Relaxed crystal structures

Ti2CN (P4/mmm), relaxed in PBEsol:
{"group": "P4/mmm", "cell": {"a": 3.003, "c": 4.244}, "sites": [["Ti", "1a", 0, 0, 0], ["Ti", "1d", 0.5, 0.5, 0.5], ["C", "1b", 0, 0, 0.5], ["N", "1c", 0.5, 0.5, 0]]}
